Relaxed structures: Fm-3m K2S(111) on P63/mmc WSe2(0001)

3 cells of K2S(111) on 7 of WSe2(0001), with [1-21] along [5-4-10]; the film is strained by −3.2% and −3.2% in the plane and +3.2% along its normal. The learned potential PET-MAD placed the film on the substrate, for up to three pairs of terminations. DFT then relaxed up to 6 Å on each side of the interface, with the rest of the substrate held and the rest of the film rigid, and the same atoms of each slab alone.

The interface (30 K, 15 S, 56 Se and 28 W atoms), relaxed in r2SCAN+rVV10:
129
Lattice="-1.6497 8.5719 0 -6.5986 -5.7146 0 0 0 60.48" pbc="T T F"
Se -6.592 -1.912 7.17
Se -3.293 -1.912 7.17
Se -4.942 0.946 7.17
Se -1.643 0.946 7.17
Se -6.592 3.803 7.17
Se -3.293 3.803 7.17
Se -1.643 6.66 7.17
W -6.595 -3.817 8.833
W -4.945 -0.959 8.833
W -1.646 -0.959 8.833
W -6.595 1.898 8.833
W -3.296 1.898 8.833
W -4.945 4.755 8.833
W -1.646 4.755 8.833
Se -6.595 -1.912 10.493
Se -3.296 -1.912 10.493
Se -4.945 0.945 10.493
Se -1.646 0.945 10.493
Se -6.595 3.803 10.493
Se -3.296 3.803 10.493
Se -1.646 6.66 10.493
Se -6.599 -3.81 13.81
Se -4.949 -0.952 13.81
Se -1.65 -0.952 13.81
Se -6.599 1.905 13.81
Se -3.299 1.905 13.81
Se -4.949 4.762 13.81
Se -1.65 4.762 13.81
W -6.599 -1.905 15.476
W -3.299 -1.905 15.476
W -4.949 0.952 15.476
W -1.65 0.952 15.476
W -6.599 3.81 15.476
W -3.299 3.81 15.476
W -1.65 6.667 15.476
Se -6.599 -3.81 17.142
Se -4.949 -0.952 17.142
Se -1.65 -0.952 17.142
Se -6.599 1.905 17.142
Se -3.299 1.905 17.142
Se -4.949 4.762 17.142
Se -1.65 4.762 17.142
Se -6.599 -1.905 20.351
Se -3.299 -1.905 20.351
Se -4.949 0.952 20.351
Se -1.65 0.952 20.351
Se -6.599 3.81 20.351
Se -3.299 3.81 20.351
Se -1.65 6.667 20.351
W -6.599 -3.81 22.017
W -4.949 -0.952 22.017
W -1.65 -0.952 22.017
W -6.599 1.905 22.017
W -3.299 1.905 22.017
W -4.949 4.762 22.017
W -1.65 4.762 22.017
Se -6.599 -1.905 23.684
Se -3.299 -1.905 23.684
Se -4.949 0.952 23.684
Se -1.65 0.952 23.684
Se -6.599 3.81 23.684
Se -3.299 3.81 23.684
Se -1.65 6.667 23.684
Se -6.603 -3.813 26.966
Se -4.952 -0.963 26.964
Se -1.652 -0.957 26.961
Se -6.602 1.9 26.965
Se -3.297 1.898 26.965
Se -4.947 4.758 26.963
Se -1.649 4.756 26.965
W -6.602 -1.912 28.637
W -3.298 -1.91 28.63
W -4.948 0.94 28.626
W -1.649 0.941 28.633
W -6.6 3.811 28.628
W -3.298 3.805 28.632
W -1.66 6.659 28.63
Se -6.599 -3.816 30.306
Se -4.953 -0.957 30.3
Se -1.651 -0.958 30.308
Se -6.597 1.904 30.275
Se -3.306 1.895 30.291
Se -4.948 4.752 30.296
Se -1.651 4.758 30.307
K -3.71 -2.288 33.389
K -2.033 2.465 33.407
K -7.034 1.478 33.503
S -6.454 -1.363 34.596
S -1.52 -0.398 34.59
S -4.807 3.41 34.555
K -5.902 -4.21 35.722
K -4.255 0.555 35.722
K -2.625 5.304 35.727
K -6.456 -1.359 37.814
K -1.509 -0.404 37.812
K -4.808 3.403 37.804
S -5.908 -4.216 38.962
S -4.258 0.547 38.962
S -2.609 5.309 38.962
K -3.708 -2.31 40.1
K -7.007 1.5 40.1
K -2.058 2.452 40.1
K -5.907 -4.215 42.212
K -4.258 0.548 42.212
K -2.608 5.31 42.212
S -3.709 -2.311 43.35
S -7.008 1.499 43.35
S -2.059 2.451 43.35
K -6.457 -1.358 44.487
K -1.508 -0.405 44.487
K -4.808 3.405 44.487
K -3.708 -2.31 46.599
K -7.007 1.5 46.599
K -2.058 2.453 46.599
S -6.458 -1.358 47.736
S -1.509 -0.406 47.736
S -4.808 3.404 47.736
K -5.908 -4.216 48.853
K -4.259 0.546 48.853
K -2.609 5.308 48.853
K -6.468 -1.37 50.946
K -1.519 -0.417 50.946
K -4.818 3.393 50.946
S -5.92 -4.227 52.099
S -4.27 0.535 52.099
S -2.621 5.297 52.099
K -3.718 -2.319 53.259
K -7.017 1.49 53.259
K -2.068 2.443 53.259

The strained slab of Fm-3m K2S(111) alone (30 K and 15 S atoms), relaxed in r2SCAN+rVV10:
45
Lattice="-1.6497 8.5719 0 -6.5986 -5.7146 0 0 0 33.6" pbc="T T F"
K -3.718 -2.31 6.885
K -7.019 1.496 6.899
K -2.068 2.451 6.884
S -4.816 3.403 8.05
S -6.467 -1.363 8.054
S -1.52 -0.409 8.052
K -5.913 -4.221 9.21
K -4.267 0.547 9.214
K -2.618 5.305 9.213
K -6.456 -1.363 11.296
K -1.51 -0.409 11.293
K -4.808 3.403 11.29
S -5.909 -4.219 12.419
S -4.259 0.543 12.419
S -2.609 5.305 12.419
K -3.709 -2.313 13.556
K -7.008 1.496 13.556
K -2.059 2.449 13.556
K -5.908 -4.218 15.668
K -4.258 0.544 15.668
K -2.609 5.306 15.668
S -3.709 -2.314 16.806
S -7.009 1.496 16.806
S -2.06 2.448 16.806
K -6.458 -1.361 17.943
K -1.509 -0.409 17.943
K -4.808 3.401 17.943
K -3.708 -2.313 20.055
K -7.008 1.497 20.055
K -2.059 2.449 20.055
S -6.459 -1.362 21.193
S -1.51 -0.409 21.193
S -4.809 3.4 21.193
K -5.909 -4.22 22.309
K -4.259 0.543 22.309
K -2.61 5.305 22.309
K -6.468 -1.373 24.402
K -1.519 -0.421 24.402
K -4.819 3.389 24.402
S -5.921 -4.23 25.556
S -4.271 0.532 25.556
S -2.621 5.294 25.556
K -3.719 -2.323 26.716
K -7.018 1.487 26.716
K -2.069 2.44 26.716
